Relaxed surfaces of AsP2B3 (Cmc21)

Miller indices refer to the conventional cell with roughly a = 9.8 Å, b = 5.6 Å, c = 5.4 Å. A slab's termination, or an adsorbate's site, needn't be the most stable one. Unless it was free, the lattice is the bulk crystal's, which may come from another functional.

A (010) slab (8 As, 24 B and 16 P atoms), relaxed in r2SCAN:
48
Lattice="5.3862 0 0 0 9.7417 0 0 0 23.325" pbc="T T F"
As 2.705 0 6.877
P 2.734 3.232 6.986
P 2.734 6.509 6.986
B 4.529 3.183 7.298
B 4.529 6.559 7.298
B 4.588 0 7.376
As 0.06 4.871 7.838
B 2.109 4.871 7.816
P 0.044 1.625 7.887
B 2.017 1.669 7.911
P 0.044 8.116 7.887
B 2.017 8.073 7.911
P 2.702 1.63 9.767
B 4.681 1.681 9.766
As 2.715 4.871 9.809
P 2.702 8.112 9.767
B 4.681 8.06 9.766
B 4.774 4.871 9.87
B 2.095 0 10.647
As 0.03 0 10.713
P 0.016 3.23 10.727
P 0.016 6.512 10.727
B 2.003 3.177 10.76
B 2.003 6.565 10.76
As 2.723 0 12.612
P 2.709 3.23 12.598
B 4.696 3.177 12.565
P 2.709 6.512 12.598
B 4.696 6.565 12.565
B 4.788 0 12.678
As 0.022 4.871 13.516
B 2.081 4.871 13.455
P 0.009 1.63 13.558
B 1.988 1.681 13.559
P 0.009 8.112 13.558
B 1.988 8.06 13.559
P 2.738 1.625 15.438
B 4.71 1.669 15.414
P 2.738 8.116 15.438
B 4.71 8.073 15.414
As 2.753 4.871 15.488
B 4.802 4.871 15.509
B 1.895 0 15.949
B 1.836 3.183 16.027
B 1.836 6.559 16.027
P 0.041 3.232 16.339
P 0.041 6.509 16.339
As 0.012 0 16.448

A (110) slab (6 As, 18 B and 12 P atoms), relaxed in r2SCAN:
36
Lattice="5.3862 0 0 0 5.6244 0 0 0 26.8727" pbc="T T F"
As 2.728 3.806 6.82
P 0.058 1.855 6.926
B 1.872 2.055 7.292
B 4.625 3.519 7.307
P 2.722 0.912 8.544
B 4.687 0.903 8.495
P 0.026 4.717 8.564
B 1.998 4.723 8.592
B 2.084 1.916 10.131
As 0.019 1.876 10.184
P 2.7 3.771 10.166
B 4.685 3.817 10.188
As 2.714 0.927 11.831
B 1.997 4.61 11.798
P 0.008 4.671 11.81
B 4.783 0.901 11.888
P 2.698 3.74 13.411
B 4.685 3.709 13.369
P 0.005 1.883 13.461
B 1.992 1.915 13.504
As 0.021 4.697 15.042
B 2.09 4.722 14.985
P 2.701 0.953 15.063
B 4.69 1.013 15.074
B 1.992 1.806 16.685
P 0.007 1.853 16.707
As 2.712 3.748 16.689
B 4.777 3.708 16.742
P 2.719 0.906 18.309
B 4.691 0.901 18.281
P 0.029 4.712 18.328
B 1.994 4.721 18.378
B 1.932 2.105 19.565
B 4.565 3.569 19.58
P 2.751 3.769 19.946
As 0.035 1.818 20.053

A (310) slab (8 As, 24 B and 16 P atoms), relaxed in r2SCAN:
48
Lattice="5.3862 0 0 0 9.742 0 0 0 23.3306" pbc="T T F"
As 0.001 3.265 6.842
P 0.048 6.498 7.033
P 0.041 9.723 6.99
B 1.883 3.315 7.317
B 1.837 9.679 7.299
B 1.848 6.498 7.358
B 4.706 8.119 7.824
As 2.754 1.613 7.879
B 4.807 1.58 7.91
P 2.737 4.9 7.889
B 4.711 4.916 7.915
P 2.737 8.108 7.852
P 0.013 1.631 9.795
P 0.009 4.847 9.771
B 1.988 4.81 9.767
As 0.019 8.132 9.79
B 2.079 8.179 9.76
B 1.992 1.626 9.879
P 2.709 0.013 10.73
P 2.709 3.249 10.706
B 4.696 3.246 10.651
As 2.721 6.48 10.737
B 4.696 0.068 10.765
B 4.788 6.424 10.764
As 0.028 3.261 12.594
B 2.094 3.318 12.567
P 0.016 6.492 12.625
P 0.016 9.728 12.601
B 2.003 9.673 12.566
B 2.003 6.496 12.679
As 2.712 1.609 13.541
P 2.706 8.111 13.536
B 4.685 8.116 13.452
B 4.773 1.563 13.57
P 2.702 4.895 13.56
B 4.681 4.932 13.564
P 0.044 4.842 15.441
B 2.018 4.825 15.416
B 2.114 8.162 15.421
P 0.044 1.633 15.479
B 2.013 1.623 15.507
As 0.061 8.129 15.452
B 4.53 0.062 16.032
B 4.541 3.244 15.973
B 4.576 6.426 16.014
P 2.734 0.018 16.34
P 2.742 3.243 16.298
As 2.694 6.477 16.489

A (100) slab (6 As, 18 B and 12 P atoms), relaxed in r2SCAN with the first 12 atoms held:
36
Lattice="5.3862 0 0 0 5.6246 0 0 0 26.8541" pbc="T T F"
As 0.011 0.953 11.811
B 2.08 1.013 11.811
B 4.773 4.611 11.811
As 2.704 4.672 11.811
P 2.69 1.885 13.449
P 5.383 3.74 13.449
B 4.678 1.91 13.499
B 1.985 3.714 13.499
B 1.985 0.902 14.994
P 5.383 0.928 15.043
P 2.69 4.697 15.043
B 4.678 4.723 14.994
As 2.707 1.791 6.816
As 0.014 3.833 6.816
B 4.606 2.058 7.296
B 1.913 3.567 7.296
P 0.014 0.915 8.581
B 1.983 0.901 8.603
P 2.707 4.71 8.581
B 4.676 4.724 8.603
B 4.672 1.919 10.133
B 1.979 3.706 10.133
P 2.689 1.879 10.161
P 5.382 3.746 10.161
B 4.767 1.804 16.686
As 2.701 1.852 16.682
As 0.008 3.772 16.682
B 2.074 3.82 16.686
P 0.019 0.904 18.344
P 2.712 4.721 18.344
B 1.987 0.906 18.388
B 4.68 4.719 18.388
B 4.563 2.1 19.57
B 1.87 3.524 19.57
P 2.747 1.884 19.938
P 0.054 3.741 19.938
